Relaxed structures from a DFT study of Mg on Al's site at the prismatic stacking fault on (11-20) in AlN (P63mc)

They can include metastable forms and reference structures, such as a clean host or a free molecule. Learned potentials proposed many of the starting structures, and made any amorphous part.

A guest at one site (Al119MgN120, charge -1), relaxed in r2SCAN:
240
Lattice="9.9579 0 0 0 10.7633 0 -2.4895 0 23.4933" pbc="T T T"
Mg 0.034 0.899 0.718
N 3.087 0.899 0.718
Al 5.003 0.898 0.718
N 7.943 0.899 0.718
N 0.601 4.484 0.718
Al 2.5 4.485 0.718
N 5.588 4.487 0.718
Al 7.49 4.482 0.718
Al 0.018 6.276 0.718
N 3.092 6.284 0.718
Al 4.992 6.278 0.718
N 8.074 6.28 0.718
N 0.646 9.736 0.718
Al 2.498 9.853 0.718
N 5.564 9.85 0.718
Al 7.473 9.877 0.718
Al 2.498 1.803 2.284
N 5.563 1.802 2.289
Al 7.472 1.791 2.264
Al 0.021 3.587 2.288
N 3.102 3.604 2.275
Al 4.992 3.592 2.273
N 8.069 3.593 2.278
N 0.601 7.154 2.289
Al 2.498 7.178 2.274
N 5.584 7.17 2.276
Al 7.485 7.177 2.271
Al 0.021 8.958 2.262
N 3.102 8.964 2.287
Al 4.992 8.966 2.273
N 8.069 8.966 2.276
N 0.646 1.86 2.391
Al 0.019 0.911 3.833
N 3.101 0.892 3.843
Al 4.991 0.896 3.828
N 8.068 0.9 3.835
N 0.6 4.503 3.85
Al 2.496 4.488 3.824
N 5.583 4.487 3.834
Al 7.483 4.485 3.825
Al 0.009 6.28 3.835
N 3.094 6.281 3.834
Al 4.991 6.278 3.825
N 8.066 6.282 3.834
N 0.6 9.865 3.833
Al 2.499 9.87 3.823
N 5.586 9.864 3.831
Al 7.487 9.871 3.82
N 0.599 1.79 5.417
Al 2.496 1.794 5.379
N 5.582 1.793 5.391
Al 7.482 1.795 5.378
Al 0.014 3.583 5.381
N 3.089 3.59 5.386
Al 4.989 3.584 5.377
N 8.069 3.591 5.388
N 0.599 7.179 5.394
Al 2.499 7.18 5.378
N 5.578 7.175 5.387
Al 7.478 7.181 5.378
Al 0.011 8.973 5.378
N 3.09 8.973 5.389
Al 4.989 8.97 5.376
N 8.068 8.973 5.388
Al 0.005 0.886 6.941
N 3.089 0.905 6.943
Al 4.986 0.888 6.93
N 8.064 0.904 6.944
N 0.598 4.479 6.944
Al 2.495 4.494 6.928
N 5.576 4.478 6.938
Al 7.476 4.494 6.928
Al 0.007 6.27 6.931
N 3.087 6.286 6.939
Al 4.985 6.269 6.928
N 8.065 6.287 6.939
N 0.598 9.858 6.944
Al 2.496 9.877 6.929
N 5.577 9.859 6.939
Al 7.475 9.877 6.928
N 0.604 1.786 8.498
Al 2.496 1.815 8.49
N 5.583 1.786 8.489
Al 7.474 1.816 8.49
Al 0.007 3.566 8.49
N 3.093 3.597 8.487
Al 4.985 3.567 8.488
N 8.072 3.597 8.488
N 0.604 7.167 8.49
Al 2.496 7.197 8.488
N 5.583 7.167 8.487
Al 7.475 7.197 8.488
Al 0.007 8.947 8.49
Al 4.985 8.948 8.487
N 3.094 8.978 8.488
N 8.072 8.978 8.487
Al 0.011 0.893 10.013
Al 4.99 0.893 10.009
N 3.095 0.96 10.014
N 8.073 0.96 10.014
N 0.605 4.422 10.014
N 5.584 4.422 10.012
Al 2.501 4.488 10.008
Al 7.48 4.489 10.008
Al 0.012 6.275 10.009
N 3.095 6.342 10.013
Al 4.991 6.275 10.008
N 8.073 6.342 10.012
N 0.605 9.802 10.015
N 5.584 9.802 10.012
Al 2.501 9.869 10.009
Al 7.48 9.869 10.008
Al 2.501 0.892 11.814
Al 7.479 0.892 11.813
N 0.605 0.958 11.816
N 5.583 0.959 11.813
N 3.094 4.422 11.814
N 8.073 4.422 11.813
Al 0.011 4.488 11.814
Al 4.99 4.489 11.813
N 0.605 6.342 11.815
Al 2.501 6.275 11.814
N 5.584 6.342 11.813
Al 7.48 6.275 11.813
N 3.094 9.802 11.814
N 8.073 9.802 11.813
Al 0.011 9.868 11.815
Al 4.99 9.869 11.813
Al 0.005 1.815 13.334
N 3.091 1.785 13.338
Al 4.983 1.815 13.333
N 8.07 1.785 13.335
N 0.602 3.596 13.339
Al 2.494 3.566 13.334
N 5.581 3.596 13.338
Al 7.473 3.566 13.333
Al 0.005 7.196 13.335
N 3.092 7.166 13.339
Al 4.984 7.197 13.334
N 8.07 7.166 13.338
Al 2.494 8.947 13.335
Al 7.473 8.947 13.333
N 0.602 8.977 13.34
N 5.581 8.977 13.338
N 0.595 0.904 14.886
Al 2.493 0.887 14.893
N 5.573 0.904 14.885
Al 7.472 0.887 14.888
Al 0.004 4.494 14.894
N 3.084 4.477 14.887
Al 4.983 4.494 14.893
N 8.063 4.477 14.885
N 0.595 6.286 14.888
Al 2.493 6.269 14.894
N 5.573 6.286 14.887
Al 7.472 6.268 14.892
Al 0.004 9.876 14.893
N 3.084 9.858 14.887
Al 4.983 9.876 14.893
N 8.063 9.858 14.885
Al 0.006 1.796 16.443
N 3.085 1.792 16.436
Al 4.985 1.796 16.443
N 8.064 1.792 16.428
N 0.596 3.59 16.438
Al 2.496 3.585 16.445
N 5.575 3.59 16.437
Al 7.475 3.585 16.442
Al 0.007 7.178 16.445
N 3.085 7.173 16.438
Al 4.985 7.178 16.445
N 8.064 7.173 16.435
N 0.596 8.971 16.438
Al 2.496 8.967 16.446
N 5.575 8.971 16.437
Al 7.475 8.966 16.443
N 0.599 0.898 17.988
Al 2.498 0.897 17.997
N 5.575 0.897 17.987
Al 7.475 0.895 17.986
N -1.892 4.486 17.986
Al 0.007 4.485 18
N 3.087 4.484 17.992
Al 4.988 4.485 17.999
N 0.598 6.279 17.992
Al 2.497 6.278 17.999
N 5.576 6.28 17.991
Al 7.477 6.279 17.997
N -1.892 9.865 17.986
Al 0.008 9.868 17.998
N 3.087 9.866 17.992
Al 4.987 9.868 17.999
N -1.891 1.792 19.514
N 3.092 1.795 19.539
N 0.599 3.587 19.545
N 5.58 3.588 19.543
Al 7.482 3.585 19.549
N -1.89 7.181 19.537
N 3.089 7.177 19.544
N 0.6 8.97 19.543
N 5.579 8.971 19.543
Al 0.006 1.791 19.551
Al 4.992 1.793 19.552
Al 2.499 3.586 19.553
Al 0.009 7.178 19.552
Al 4.988 7.179 19.552
Al 2.5 8.972 19.554
Al 7.479 8.974 19.552
N 0.612 0.891 21.087
Al 2.502 0.897 21.101
N 5.579 0.899 21.095
Al 7.488 0.911 21.097
N -1.89 4.504 21.08
Al 0.007 4.487 21.106
N 3.093 4.487 21.095
Al 4.993 4.484 21.105
N 0.604 6.28 21.096
Al 2.502 6.278 21.105
N 5.577 6.281 21.096
Al 7.477 6.281 21.095
N -1.89 9.865 21.096
Al 0.01 9.869 21.107
N 3.097 9.865 21.099
Al 4.998 9.87 21.11
N -1.843 1.86 22.539
Al 0.008 1.803 22.646
N 3.074 1.803 22.641
Al 7.489 3.587 22.641
N -1.889 7.154 22.641
N 0.613 8.963 22.643
Al 4.983 1.791 22.666
N 0.612 3.604 22.655
Al 2.503 3.592 22.657
N 5.58 3.593 22.651
Al 0.008 7.177 22.656
N 3.095 7.17 22.654
Al 4.995 7.177 22.659
Al 2.502 8.966 22.656
N 5.58 8.966 22.654
Al 7.489 8.958 22.668

A guest at one site (Al119MgN120, charge -1), relaxed in r2SCAN:
240
Lattice="9.9579 0 0 0 10.7633 0 -2.4895 0 23.4933" pbc="T T T"
Al 0.013 0.894 0.72
N 3.091 0.893 0.722
Al 5 0.885 0.709
N 8.081 0.891 0.733
N 0.585 4.493 0.735
Al 2.494 4.482 0.711
Al 7.477 4.493 0.731
Al 0.014 6.283 0.72
N 3.091 6.284 0.725
Al 5.001 6.278 0.735
N 8.081 6.295 0.722
N 5.58 9.845 0.736
N 0.606 9.861 0.722
Al 2.506 9.868 0.718
Al 7.477 9.868 0.721
N 5.626 4.551 0.838
N 0.608 1.793 2.278
Al 2.509 1.798 2.267
N 5.579 1.793 2.281
Al 7.478 1.796 2.27
Al 0.013 3.588 2.275
N 3.09 3.59 2.282
Al 4.999 3.602 2.28
N 8.081 3.582 2.29
N 0.604 7.178 2.282
Al 2.504 7.176 2.271
N 5.579 7.194 2.297
Al 7.476 7.178 2.27
Al 0.013 8.969 2.272
N 3.088 8.972 2.281
Al 4.988 8.971 2.282
N 8.073 8.971 2.281
Al 0.011 0.899 3.822
N 3.09 0.899 3.833
Al 4.99 0.901 3.825
N 8.069 0.898 3.834
N 0.603 4.485 3.837
Al 2.503 4.485 3.825
Al 7.475 4.483 3.826
Al 0.01 6.277 3.824
N 3.091 6.28 3.834
Al 4.993 6.275 3.828
N 8.068 6.279 3.831
N 0.6 9.867 3.832
Al 2.499 9.87 3.825
N 5.579 9.872 3.839
Al 7.478 9.87 3.825
N 5.578 4.483 3.863
N 0.598 1.792 5.386
Al 2.498 1.797 5.378
N 5.577 1.791 5.392
Al 7.477 1.797 5.379
Al 0.009 3.586 5.379
N 3.086 3.59 5.391
Al 4.986 3.585 5.391
N 8.068 3.59 5.391
N 0.598 7.174 5.386
Al 2.499 7.178 5.377
N 5.577 7.175 5.392
Al 7.476 7.177 5.377
Al 0.008 8.968 5.377
N 3.087 8.973 5.386
Al 4.988 8.968 5.38
N 8.066 8.972 5.386
Al 0.005 0.888 6.929
N 3.085 0.904 6.938
Al 4.984 0.886 6.931
N 8.065 0.904 6.939
N 0.596 4.478 6.94
Al 2.494 4.495 6.931
N 5.575 4.477 6.948
Al 7.473 4.494 6.931
Al 0.005 6.269 6.929
N 3.086 6.287 6.938
Al 4.985 6.269 6.932
N 8.065 6.287 6.938
N 0.596 9.859 6.937
Al 2.495 9.876 6.929
N 5.575 9.859 6.94
Al 7.474 9.876 6.929
N 0.603 1.785 8.486
Al 2.495 1.815 8.489
N 5.582 1.785 8.488
Al 7.474 1.815 8.489
Al 0.006 3.566 8.489
N 3.092 3.596 8.487
Al 4.985 3.566 8.494
N 8.072 3.596 8.488
N 0.603 7.167 8.486
Al 2.495 7.197 8.488
N 5.582 7.167 8.488
Al 7.474 7.197 8.489
Al 0.006 8.948 8.488
Al 4.985 8.947 8.49
N 3.093 8.978 8.486
N 8.072 8.978 8.486
Al 0.012 0.893 10.009
Al 4.991 0.892 10.01
N 3.095 0.959 10.011
N 8.074 0.96 10.012
N 0.605 4.422 10.011
N 5.585 4.421 10.014
Al 2.501 4.489 10.008
Al 7.48 4.488 10.01
Al 0.012 6.275 10.009
N 3.095 6.342 10.011
Al 4.991 6.275 10.01
N 8.074 6.342 10.012
N 0.605 9.803 10.011
N 5.584 9.802 10.012
Al 2.501 9.869 10.008
Al 7.48 9.87 10.009
Al 2.501 0.892 11.814
Al 7.48 0.893 11.815
N 0.605 0.96 11.812
N 5.584 0.959 11.813
N 3.095 4.421 11.809
N 8.074 4.422 11.812
Al 0.011 4.489 11.814
Al 4.991 4.488 11.815
N 0.605 6.342 11.812
Al 2.501 6.275 11.813
N 5.584 6.342 11.813
Al 7.48 6.275 11.815
N 3.095 9.802 11.811
N 8.074 9.803 11.812
Al 0.012 9.87 11.814
Al 4.991 9.869 11.815
Al 0.006 1.815 13.334
N 3.092 1.784 13.335
Al 4.985 1.815 13.335
N 8.072 1.785 13.337
N 0.603 3.596 13.335
Al 2.495 3.565 13.33
N 5.583 3.596 13.336
Al 7.474 3.566 13.334
Al 0.006 7.197 13.334
N 3.093 7.167 13.335
Al 4.985 7.197 13.335
N 8.072 7.167 13.338
Al 2.495 8.947 13.333
Al 7.474 8.948 13.335
N 0.603 8.978 13.337
N 5.582 8.978 13.338
N 0.596 0.904 14.885
Al 2.495 0.886 14.892
N 5.575 0.904 14.885
Al 7.474 0.887 14.895
Al 0.005 4.494 14.892
N 3.086 4.477 14.875
Al 4.984 4.494 14.893
N 8.065 4.477 14.884
N 0.596 6.286 14.885
Al 2.495 6.268 14.892
N 5.575 6.286 14.886
Al 7.474 6.269 14.895
Al 0.005 9.876 14.894
N 3.086 9.858 14.883
Al 4.984 9.876 14.894
N 8.065 9.858 14.886
Al 0.009 1.797 16.445
N 3.088 1.791 16.432
Al 4.988 1.797 16.445
N 8.067 1.791 16.437
N 0.596 3.59 16.432
Al 2.497 3.584 16.433
N 5.579 3.59 16.433
Al 7.478 3.586 16.444
Al 0.009 7.178 16.446
N 3.087 7.175 16.432
Al 4.987 7.177 16.446
N 8.066 7.174 16.437
N 0.598 8.973 16.437
Al 2.499 8.968 16.443
N 5.577 8.972 16.437
Al 7.477 8.967 16.446
N 0.6 0.899 17.99
Al 2.501 0.901 17.999
N 5.58 0.898 17.99
Al 7.479 0.899 18.001
N -1.887 4.485 17.987
Al 0.013 4.485 17.999
N 3.088 4.482 17.961
Al 4.985 4.483 17.998
N 0.601 6.28 17.99
Al 2.503 6.275 17.995
N 5.578 6.279 17.992
Al 7.478 6.276 18
N -1.89 9.867 17.991
Al 0.01 9.87 17.998
N 3.089 9.871 17.984
Al 4.989 9.869 17.999
N -1.882 1.793 19.545
N 3.089 1.793 19.543
N 0.6 3.59 19.541
Al 2.509 3.602 19.544
N 5.591 3.582 19.534
Al 7.481 3.587 19.548
N -1.885 7.178 19.542
N 3.09 7.194 19.526
N 0.598 8.972 19.542
Al 2.499 8.971 19.542
N 5.584 8.971 19.543
Al 0.019 1.798 19.557
Al 4.989 1.796 19.554
Al 0.015 7.175 19.552
Al 4.986 7.178 19.553
Al 7.481 8.969 19.552
N 3.136 4.551 20.986
N 0.601 0.893 21.101
Al 2.511 0.885 21.114
N 5.592 0.891 21.09
Al 7.482 0.894 21.103
N -1.905 4.493 21.088
Al 0.004 4.482 21.113
Al 4.988 4.493 21.093
N 0.601 6.284 21.098
Al 2.511 6.278 21.088
N 5.592 6.295 21.102
Al 7.482 6.283 21.104
N 3.091 9.845 21.088
N -1.884 9.861 21.101
Al 0.017 9.868 21.106
Al 4.988 9.868 21.103
N 3.136 1.663 22.658
N -1.904 1.778 22.658
Al 0.005 1.804 22.658
Al 4.988 1.781 22.658
N 0.475 3.589 22.658
Mg 2.524 3.59 22.658
N 5.577 3.59 22.658
Al 7.493 3.589 22.658
N -1.88 7.178 22.658
Al 0.022 7.173 22.658
N 3.091 7.175 22.658
Al 4.99 7.176 22.658
N 0.606 8.971 22.658
Al 2.508 8.967 22.658
N 5.582 8.975 22.658
Al 7.482 8.969 22.658
